Relaxed structures: P6322 CaTa4O11(11-20) on Fdd2 Sr3P4(110)

1 cell of CaTa4O11(11-20) on 2 of Sr3P4(110), with [1-100] along [1-10]; the film is strained by +4.6% and −4.9% in the plane and −0.4% along its normal. The learned potential PET-MAD placed the film on the substrate, for up to three pairs of terminations. DFT then relaxed up to 6 Å on each side of the interface, with the rest of the substrate held and the rest of the film rigid, and the same atoms of each slab alone.

The strained slab of P6322 CaTa4O11(11-20) alone (12 Ca, 132 O and 48 Ta atoms), relaxed in r2SCAN+rVV10:
192
Lattice="0 11.2349 0 -11.6741 0 0 0 0 33.6" pbc="T T F"
O -6.953 2.034 6.919
O -5.043 6.05 6.918
O -4.063 1.986 8.292
Ta -5.975 2.072 8.338
Ta -6.02 6.011 8.338
O -7.932 6.097 8.293
O -0.16 9.66 8.531
O -10.032 0.755 8.762
O -5.997 4.042 8.787
O -1.963 7.332 8.762
O -1.682 1.031 8.966
O -10.312 7.054 8.967
O -6.168 0.199 9.098
O -5.827 7.885 9.098
Ta -11.67 0.188 9.234
O -1.903 3.717 9.247
O -10.092 4.368 9.248
Ta -0.323 7.897 9.235
Ta -3.027 2.107 9.88
Ta -0.161 4.043 9.871
Ta -8.967 5.977 9.881
Ca -9.012 2.188 10.226
Ca -2.982 5.9 10.228
O -11.426 2.205 10.294
O -6.669 2.24 10.267
O -5.324 5.844 10.266
O -0.569 5.881 10.295
O -4.106 3.58 10.665
O -7.887 4.503 10.665
Ta -6.042 0.312 10.95
O -4.176 0.823 10.896
O -7.819 7.261 10.896
Ta -5.996 4.042 11.004
Ta -5.952 7.772 10.95
O -0.214 8.363 11.037
O -0.104 10.957 11.036
O -5.997 9.659 11.285
O -7.863 0.429 11.624
O -4.131 7.656 11.626
O -2.019 1.912 11.682
O -9.976 6.172 11.683
O -0.163 4.043 11.807
O -9.999 1.588 12.313
Ta -0.215 2.01 12.307
Ta -0.105 6.076 12.308
O -1.995 6.498 12.316
Ta -0.159 9.661 12.55
O -5.963 2.795 12.562
O -6.029 5.291 12.56
O -2.051 9.373 12.654
O -9.942 9.947 12.656
O -5.615 0.244 13.198
Ca -3.172 0.313 13.188
Ca -8.823 7.773 13.188
O -6.381 7.843 13.198
Ta -8.889 0.264 13.257
O -0.604 0.303 13.313
O -11.392 7.783 13.313
Ta -3.105 7.826 13.259
O -4.11 9.355 13.95
O -0.156 2.777 14.009
O -0.158 5.312 14.013
O -7.882 9.973 13.953
Ta -5.998 9.658 14.1
O -7.843 1.583 14.278
Ta -6.007 2.12 14.309
Ta -5.987 5.962 14.308
O -4.153 6.506 14.278
O -4.139 1.937 14.738
O -7.854 6.15 14.737
O -0.159 9.661 14.751
O -9.987 0.533 14.898
O -5.998 4.043 14.902
O -2.011 7.558 14.904
Ta -0.164 0.342 15.343
Ta -0.158 7.741 15.343
O -2.004 0.882 15.383
O -9.989 7.206 15.38
Ta -0.159 4.043 15.552
O -6.052 8.396 15.642
O -5.939 10.923 15.641
O -2.054 3.752 15.707
O -9.937 4.333 15.709
O -11.45 2.159 16.367
Ca -8.919 2.172 16.372
O -6.382 2.153 16.37
Ta -3.079 2.206 16.366
Ta -8.915 5.885 16.363
O -5.612 5.933 16.37
Ca -3.078 5.916 16.37
O -0.546 5.929 16.367
O -4.11 3.737 17.04
O -7.882 4.356 17.043
O -0.156 8.395 17.099
O -0.158 10.929 17.103
Ta -5.998 4.041 17.19
Ta -5.987 0.344 17.398
O -4.153 0.889 17.368
O -7.843 7.2 17.369
Ta -6.007 7.738 17.399
O -7.854 0.533 17.827
O -0.159 4.043 17.841
O -4.139 7.554 17.828
O -2.011 1.941 17.994
O -9.987 6.15 17.988
O -5.998 9.66 17.993
Ta -0.158 2.123 18.433
Ta -0.164 5.959 18.433
O -9.989 1.588 18.47
O -2.004 6.499 18.473
Ta -0.159 9.66 18.642
O -6.052 2.779 18.732
O -5.939 5.306 18.732
O -2.054 9.37 18.798
O -9.937 9.95 18.799
Ta -8.915 0.267 19.454
O -5.612 0.316 19.46
Ca -3.078 0.298 19.46
O -0.546 0.311 19.458
O -11.45 7.776 19.458
Ca -8.919 7.789 19.462
O -6.382 7.77 19.46
Ta -3.079 7.823 19.456
O -4.11 9.355 20.13
O -7.882 9.973 20.134
O -0.156 2.777 20.19
O -0.158 5.312 20.193
Ta -5.998 9.658 20.28
O -7.843 1.583 20.459
Ta -6.007 2.12 20.489
Ta -5.987 5.962 20.489
O -4.153 6.506 20.458
O -4.139 1.937 20.919
O -7.854 6.15 20.918
O -0.159 9.661 20.932
O -9.988 0.668 21.011
O -2.016 7.438 21.018
O -5.998 4.043 21.083
Ta -0.111 0.363 21.527
Ta -0.204 7.671 21.53
O -10.023 7.255 21.635
O -1.956 0.824 21.651
Ta -0.157 4.026 21.743
O -2.076 3.766 21.798
O -9.918 4.317 21.796
O -6.051 8.366 21.882
O -5.939 10.942 21.882
Ca -8.884 2.283 22.401
Ca -3.115 5.791 22.39
O -6.425 2.099 22.506
Ta -3.053 2.267 22.521
Ta -8.929 5.809 22.517
O -5.577 5.977 22.518
O -11.397 2.245 22.636
O -0.598 5.847 22.63
O -0.724 8.512 23.129
O -11.228 10.795 23.138
O -4.142 3.715 23.227
O -7.853 4.358 23.236
O -4.042 0.83 23.5
O -7.939 7.235 23.51
Ta -5.89 0.562 23.587
Ta -6.096 7.521 23.584
Ta -5.997 4.029 23.803
O -7.978 0.49 23.978
O -4.003 7.548 23.997
O -1.958 2.031 24.119
O -10.051 6.064 24.091
O -5.98 9.654 24.135
Ta -0.148 9.65 24.578
O -0.154 4.042 24.654
O -6.105 2.487 24.841
O -5.896 5.543 24.86
Ta -0.318 2.168 25.159
Ta -11.656 5.905 25.164
O -2.131 9.428 25.211
O -9.852 9.866 25.236
O -0.604 0.087 25.416
O -11.394 7.979 25.425
Ta -8.877 0.154 25.525
Ca -2.924 0.542 25.528
Ta -3.101 7.907 25.535
O -10.025 1.608 25.632
Ca -9.062 7.476 25.569
O -5.165 0.092 25.662
O -1.942 6.461 25.676
O -6.806 7.987 25.656
Ta -5.99 9.654 26.05
O -10.727 5.77 26.648
O -1.167 2.333 26.681
O -4.379 8.723 26.734
O -7.601 10.59 26.736

The interface (12 Ca, 132 O, 64 P, 48 Sr and 48 Ta atoms), relaxed in r2SCAN+rVV10:
304
Lattice="0 11.2349 0 -11.6741 0 0 0 0 56" pbc="T T F"
P -10.456 2.711 6.931
P -4.619 2.711 6.931
Sr -11.626 0.093 7.709
Sr -5.789 0.093 7.709
Sr -10.251 5.525 7.744
Sr -4.414 5.525 7.744
P -10.193 8.572 8.482
P -4.356 8.572 8.482
P -8.842 10.353 8.516
P -3.005 10.353 8.516
P -6 3.039 8.602
P -0.162 3.039 8.602
Sr -8.827 2.288 9.432
Sr -2.99 2.288 9.432
Sr -7.313 8.088 9.69
Sr -1.476 8.088 9.69
P -8.745 5.511 10.295
P -2.908 5.511 10.295
P -10.227 7.202 10.336
P -4.39 7.202 10.336
P -5.862 1.627 10.44
P -0.025 1.627 10.44
Sr -11.662 4.585 11.329
Sr -5.825 4.585 11.329
Sr -10.193 10.211 11.343
Sr -4.356 10.211 11.343
P -10.243 1.933 12.116
P -4.406 1.933 12.116
P -7.352 9.467 12.396
P -1.515 9.467 12.396
Sr -7.288 1.211 13.11
Sr -1.451 1.211 13.11
Sr -8.748 6.787 13.16
Sr -2.911 6.787 13.16
P -7.306 4.193 14.114
P -1.469 4.193 14.114
P -5.892 5.913 14.094
P -0.055 5.913 14.094
P -8.765 9.78 14.089
P -2.928 9.78 14.089
Sr -10.237 3.446 14.99
Sr -4.4 3.446 14.99
Sr -5.859 9.064 14.99
Sr -0.022 9.064 14.99
P -5.892 0.98 15.887
P -0.055 0.98 15.887
P -7.306 2.7 15.867
P -1.469 2.7 15.867
P -8.765 8.348 15.892
P -2.928 8.348 15.892
Sr -8.748 0.106 16.82
Sr -2.911 0.106 16.82
Sr -7.288 5.682 16.87
Sr -1.451 5.682 16.87
P -7.352 8.661 17.584
P -1.515 8.661 17.584
P -10.27 4.935 17.908
P -4.433 4.935 17.908
Sr -10.207 7.914 18.622
Sr -4.37 7.914 18.622
Sr -11.666 2.255 18.672
Sr -5.829 2.255 18.672
P -8.811 1.381 19.605
P -2.974 1.381 19.605
P -5.847 5.248 19.6
P -0.009 5.248 19.6
P -10.224 10.896 19.625
P -4.387 10.896 19.625
Sr -8.777 4.532 20.502
Sr -2.94 4.532 20.502
Sr -7.318 10.149 20.502
Sr -1.481 10.149 20.502
P -5.847 3.816 21.403
P -0.009 3.816 21.403
P -8.811 7.682 21.398
P -2.974 7.682 21.398
P -10.224 9.403 21.378
P -4.387 9.403 21.378
Sr -11.666 6.809 22.332
Sr -5.829 6.809 22.332
Sr -10.207 1.15 22.382
Sr -4.37 1.15 22.382
P -10.264 4.139 23.113
P -4.415 4.135 23.083
P -7.343 0.444 23.254
P -1.502 0.401 23.442
Sr -7.312 3.432 24.113
Sr -1.38 3.394 24.164
Sr -8.721 8.934 24.155
Sr -2.885 8.936 24.25
P -8.822 0.722 24.944
P -2.95 0.782 25.1
P -0.068 8.013 25.184
P -5.8 8.086 25.191
P -1.441 6.309 25.308
P -7.291 6.407 25.262
Sr -4.367 5.545 25.814
Sr -5.945 0.023 25.86
Sr -0.102 11.002 26.042
Sr -10.211 5.794 26.442
P -8.99 10.527 26.682
P -5.847 3.224 26.893
P -3.191 10.659 26.898
P -0.097 3.215 27.031
P -7.197 4.985 27.039
P -1.538 5.023 27.166
Sr -8.632 2.272 27.484
Sr -3.053 2.358 27.721
Sr -6.552 8.037 28.186
P -7.519 10.806 28.214
P -1.681 10.915 28.511
O -9.527 4.474 29.136
O -10.029 1.836 29.486
Ta -11.271 3.173 29.454
O -4.752 6.886 29.466
Sr -2.701 8.369 29.731
O -5.139 9.488 29.659
O -1.325 2.453 29.896
O -3.754 2.077 30.378
Ta -8.215 4.636 30.413
O -0.277 8.029 30.411
O -7.285 3.005 30.516
O -0.056 4.762 30.52
Ca -8.28 0.745 30.551
Ta -2.362 0.799 30.615
O -7.159 6.184 30.598
Ca -2.445 4.436 30.669
O -5.981 0.815 30.796
O -4.787 4.426 30.867
O -0.228 10.672 31.1
Ta -5.208 6.398 31.157
Ta -5.432 10.196 31.281
Ta -5.457 2.612 31.393
O -3.408 10.569 31.355
O -3.315 6.486 31.638
O -7.344 10.107 31.733
O -11.019 2.669 31.814
Ta -11.539 8.909 31.921
O -9.215 4.8 31.956
O -5.381 8.238 31.969
O -9.534 0.234 32.348
O -1.65 1.167 32.347
Ta -11.37 0.894 32.481
Ta -11.271 4.662 32.462
O -9.683 8.738 32.455
O -1.491 4.993 32.62
O -1.425 8.085 32.787
O -4.814 1.61 32.886
O -6.15 3.702 32.851
O -10.873 6.317 33.316
O -5.888 6.324 33.301
Ta -8.488 10.086 33.303
Ta -2.446 6.547 33.443
O -5.105 10.183 33.409
Ca -8.48 6.512 33.517
O -0.149 10.293 33.478
Ca -2.604 10.167 33.609
O -7.447 8.551 34.006
O -7.295 0.3 34.139
O -3.612 7.961 34.088
O -11.315 3.884 34.167
O -3.709 5.129 34.177
Ta -5.517 8.275 34.192
O -11.221 1.368 34.252
Ta -5.532 4.598 34.437
Ta -5.478 0.765 34.493
O -3.656 0.488 34.981
O -7.334 4.906 34.95
O -11.276 8.28 35.043
O -9.43 10.399 34.993
O -5.499 2.681 35.118
O -1.54 6.216 35.102
O -9.471 5.853 35.532
Ta -11.314 6.388 35.495
Ta -11.319 10.225 35.495
O -1.486 10.764 35.535
Ta -11.315 2.691 35.705
O -5.534 7.043 35.794
O -5.421 9.571 35.794
O -1.536 2.4 35.86
O -9.419 2.981 35.861
O -10.932 0.806 36.52
Ca -8.4 0.82 36.524
O -5.864 0.8 36.523
Ta -2.56 0.854 36.519
Ta -8.397 4.532 36.516
O -5.094 4.581 36.523
Ca -2.56 4.563 36.523
O -0.027 4.576 36.52
O -3.591 2.385 37.192
O -7.364 3.003 37.196
Ta -5.479 2.688 37.342
O -11.312 7.042 37.252
O -11.314 9.577 37.256
O -7.325 5.848 37.521
O -3.635 10.771 37.52
Ta -5.488 6.385 37.551
Ta -5.468 10.227 37.551
O -11.315 2.691 37.994
O -3.62 6.202 37.981
O -7.336 10.415 37.98
O -1.493 0.588 38.147
O -9.469 4.798 38.141
O -5.48 8.308 38.145
O -9.471 0.236 38.623
Ta -11.314 0.771 38.586
Ta -11.319 4.607 38.586
O -1.486 5.147 38.626
Ta -11.315 8.308 38.795
O -5.534 1.426 38.885
O -5.421 3.953 38.884
O -1.536 8.017 38.95
O -9.419 8.598 38.952
O -10.932 6.424 39.611
Ca -8.4 6.437 39.614
O -5.864 6.418 39.613
Ta -2.56 6.471 39.609
Ta -8.397 10.15 39.606
O -5.094 10.198 39.613
Ca -2.56 10.181 39.613
O -0.027 10.194 39.61
O -11.312 1.425 40.342
O -11.314 3.96 40.346
O -3.591 8.002 40.283
O -7.364 8.62 40.286
Ta -5.479 8.306 40.433
O -7.325 0.231 40.612
Ta -5.488 0.768 40.642
Ta -5.468 4.609 40.641
O -3.635 5.154 40.611
O -3.62 0.584 41.071
O -7.336 4.798 41.07
O -11.315 8.308 41.084
O -5.48 2.691 41.236
O -1.493 6.206 41.237
O -9.469 10.415 41.231
O -9.471 5.853 41.713
Ta -11.314 6.388 41.676
Ta -11.319 10.225 41.676
O -1.486 10.764 41.716
Ta -11.315 2.691 41.885
O -1.536 2.4 42.041
O -9.419 2.981 42.042
O -5.534 7.043 41.975
O -5.421 9.571 41.974
O -5.921 0.805 42.67
Ta -2.528 0.855 42.721
Ta -8.43 4.526 42.719
O -5.035 4.576 42.666
Ca -8.497 0.791 42.791
O -10.93 0.873 42.785
O -0.029 4.511 42.786
Ca -2.463 4.588 42.79
O -3.584 2.414 43.329
O -7.368 2.977 43.338
Ta -5.477 2.691 43.433
O -11.37 7.057 43.424
O -11.255 9.554 43.422
O -7.319 5.835 43.683
Ta -5.433 6.271 43.673
Ta -5.526 10.34 43.672
O -3.642 10.791 43.686
O -5.477 8.307 44.15
O -9.465 4.716 44.344
O -3.627 6.191 44.306
O -7.332 10.428 44.3
O -1.497 0.671 44.352
O -11.315 2.69 44.677
O -5.426 1.402 44.946
O -5.529 3.995 44.942
Ta -11.355 0.807 45.022
Ta -11.28 4.579 45.019
Ta -11.315 8.308 44.979
O -9.49 0.279 45.068
O -1.47 5.105 45.07
O -1.533 7.859 45.338
O -9.423 8.756 45.337
O -10.669 6.505 45.721
Ca -8.311 6.457 45.739
O -5.888 6.473 45.682
O -5.063 10.148 45.679
O -0.29 10.107 45.728
Ca -2.649 10.175 45.748
Ta -2.613 6.377 46.104
Ta -5.478 8.311 46.097
Ta -8.35 10.247 46.105
Ta -5.321 0.941 46.749
Ta -5.646 4.452 46.744
O -3.755 7.986 46.75
O -7.199 8.642 46.751
O -11.481 0.921 46.865
O -11.152 4.457 46.869
O -7.003 0.1 47.009
O -3.965 5.304 47.022
O -3.692 0.36 47.236
O -7.282 5.016 47.223
O -11.317 8.307 47.24
O -5.484 2.697 47.479
O -1.588 6.225 47.697
Ta -11.343 6.34 47.65
Ta -11.301 10.271 47.653
O -9.388 10.391 47.686
O -10.351 6.243 49.063
O -0.642 10.351 49.053

The strained slab of P6322 CaTa4O11(11-20) alone (12 Ca, 132 O and 48 Ta atoms), relaxed in r2SCAN+rVV10:
192
Lattice="0 11.2349 0 -11.6741 0 0 0 0 33.6" pbc="T T F"
O -4.03 6.623 6.831
O -9.547 3.627 7.034
O -1.366 2.105 7.213
O -4.388 1.833 7.524
O -6.241 11.114 7.494
Ta -11.249 2.77 7.698
O -7.075 5.808 7.83
O -10.519 1.06 8.045
O -4.8 4.496 8.047
O -0.23 4.521 8.073
Ca -2.457 5.005 8.119
Ta -8.228 4.39 8.17
Ta -5.11 6.522 8.203
Ca -8.23 0.566 8.276
Ta -2.718 1.341 8.383
O -7.175 2.859 8.435
O -5.529 8.406 8.409
O -3.575 10.842 8.73
O -11.135 6.866 8.817
O -11.308 9.904 8.837
Ta -5.174 2.892 8.941
Ta -5.464 10.235 8.86
O -3.197 2.8 9.474
O -3.706 6.456 9.506
O -11.143 2.806 9.588
O -1.464 0.736 9.707
O -9.162 4.855 9.677
O -7.241 10.273 9.664
Ta -11.274 8.373 9.866
Ta -11.223 0.582 10.096
Ta -11.316 4.922 10.089
O -5.451 1.299 10.185
O -1.49 5.264 10.162
O -9.33 0.325 10.254
O -1.471 8.061 10.413
O -5.655 4.009 10.47
O -9.431 8.662 10.47
O -5.01 9.928 10.895
O -5.923 6.604 11.062
Ca -2.517 10.166 11.103
O -10.829 6.474 11.165
Ta -2.563 6.624 11.161
Ta -8.391 10.114 11.224
O -0.02 10.248 11.174
Ca -8.428 6.619 11.312
O -11.267 1.444 11.816
O -11.341 4.094 11.819
O -3.538 8.068 11.936
O -7.384 8.616 11.949
Ta -5.473 8.366 11.998
O -7.229 0.261 12.108
Ta -5.484 0.981 12.104
Ta -5.506 4.898 12.11
O -3.632 5.185 12.056
O -3.681 0.568 12.548
O -7.355 4.848 12.598
O -5.507 2.762 12.684
O -1.522 6.265 12.748
O -11.316 8.329 12.721
O -9.423 10.437 12.835
O -9.48 5.867 13.221
Ta -11.322 6.402 13.184
Ta -11.328 10.239 13.184
O -1.495 10.778 13.224
Ta -11.323 2.704 13.394
O -1.544 2.414 13.549
O -5.542 7.058 13.483
O -5.429 9.585 13.483
O -9.428 2.995 13.55
O -10.941 0.82 14.209
Ca -8.409 0.834 14.213
O -5.873 0.814 14.212
Ta -2.569 0.868 14.208
Ta -8.406 4.546 14.205
O -5.102 4.595 14.212
Ca -2.568 4.577 14.212
O -0.036 4.59 14.209
O -3.6 2.399 14.882
O -7.373 3.017 14.885
O -11.32 7.056 14.941
O -11.323 9.591 14.945
Ta -5.488 2.703 15.031
O -7.333 5.862 15.21
Ta -5.497 6.399 15.241
Ta -5.477 10.241 15.24
O -3.643 10.786 15.21
O -11.323 2.705 15.683
O -3.629 6.216 15.67
O -7.345 10.429 15.669
O -1.501 0.602 15.836
O -9.478 4.812 15.83
O -5.488 8.322 15.834
O -9.48 0.25 16.312
Ta -11.322 0.785 16.275
Ta -11.328 4.621 16.275
O -1.495 5.161 16.315
Ta -11.323 8.322 16.484
O -5.542 1.44 16.574
O -5.429 3.967 16.573
O -1.544 8.031 16.639
O -9.428 8.612 16.641
O -10.941 6.438 17.299
O -5.873 6.432 17.302
Ca -8.409 6.451 17.303
Ta -2.569 6.485 17.298
Ta -8.406 10.164 17.295
O -5.102 10.212 17.302
Ca -2.568 10.194 17.302
O -0.036 10.208 17.299
O -11.32 1.439 18.032
O -11.323 3.974 18.035
O -3.6 8.017 17.972
O -7.373 8.634 17.975
Ta -5.488 8.32 18.122
O -7.333 0.245 18.301
Ta -5.497 0.782 18.331
Ta -5.477 4.623 18.33
O -3.643 5.168 18.3
O -3.629 0.598 18.76
O -7.345 4.812 18.759
O -11.323 8.322 18.773
O -5.488 2.704 18.925
O -1.501 6.22 18.926
O -9.478 10.429 18.92
O -9.48 5.867 19.402
Ta -11.322 6.402 19.365
Ta -11.328 10.239 19.365
O -1.495 10.778 19.405
Ta -11.323 2.704 19.574
O -1.544 2.414 19.73
O -9.428 2.995 19.731
O -5.542 7.058 19.664
O -5.429 9.585 19.663
O -5.93 0.819 20.359
Ta -2.536 0.869 20.41
Ta -8.438 4.54 20.408
O -5.044 4.59 20.355
Ca -8.506 0.805 20.48
O -10.938 0.887 20.474
O -0.038 4.525 20.475
Ca -2.471 4.602 20.479
O -3.593 2.428 21.018
O -7.377 2.991 21.027
Ta -5.486 2.705 21.122
O -11.379 7.071 21.113
O -11.264 9.568 21.111
O -7.327 5.849 21.372
Ta -5.442 6.285 21.362
Ta -5.535 10.354 21.361
O -3.651 10.805 21.375
O -5.486 8.321 21.839
O -1.506 0.685 22.041
O -9.473 4.73 22.033
O -3.635 6.205 21.994
O -7.341 10.443 21.989
O -11.324 2.704 22.366
O -5.434 1.416 22.635
O -5.537 4.009 22.631
Ta -11.364 0.821 22.711
Ta -11.288 4.593 22.708
Ta -11.324 8.322 22.668
O -9.499 0.293 22.757
O -1.478 5.119 22.759
O -1.542 7.873 23.027
O -9.432 8.77 23.026
O -10.678 6.519 23.41
Ca -8.32 6.471 23.429
O -5.897 6.487 23.371
O -0.298 10.121 23.417
O -5.072 10.162 23.368
Ca -2.658 10.189 23.437
Ta -2.622 6.391 23.793
Ta -5.486 8.325 23.786
Ta -8.358 10.261 23.794
Ta -5.33 0.955 24.438
Ta -5.654 4.466 24.433
O -3.763 8 24.439
O -7.208 8.656 24.44
O -11.49 0.935 24.554
O -11.161 4.471 24.558
O -7.012 0.114 24.698
O -3.974 5.319 24.711
O -3.701 0.374 24.926
O -7.291 5.03 24.912
O -11.325 8.321 24.929
O -5.493 2.711 25.168
Ta -11.352 6.354 25.339
Ta -11.31 10.285 25.341
O -1.596 6.239 25.386
O -9.396 10.405 25.375
O -0.651 10.365 26.742
O -10.36 6.257 26.752
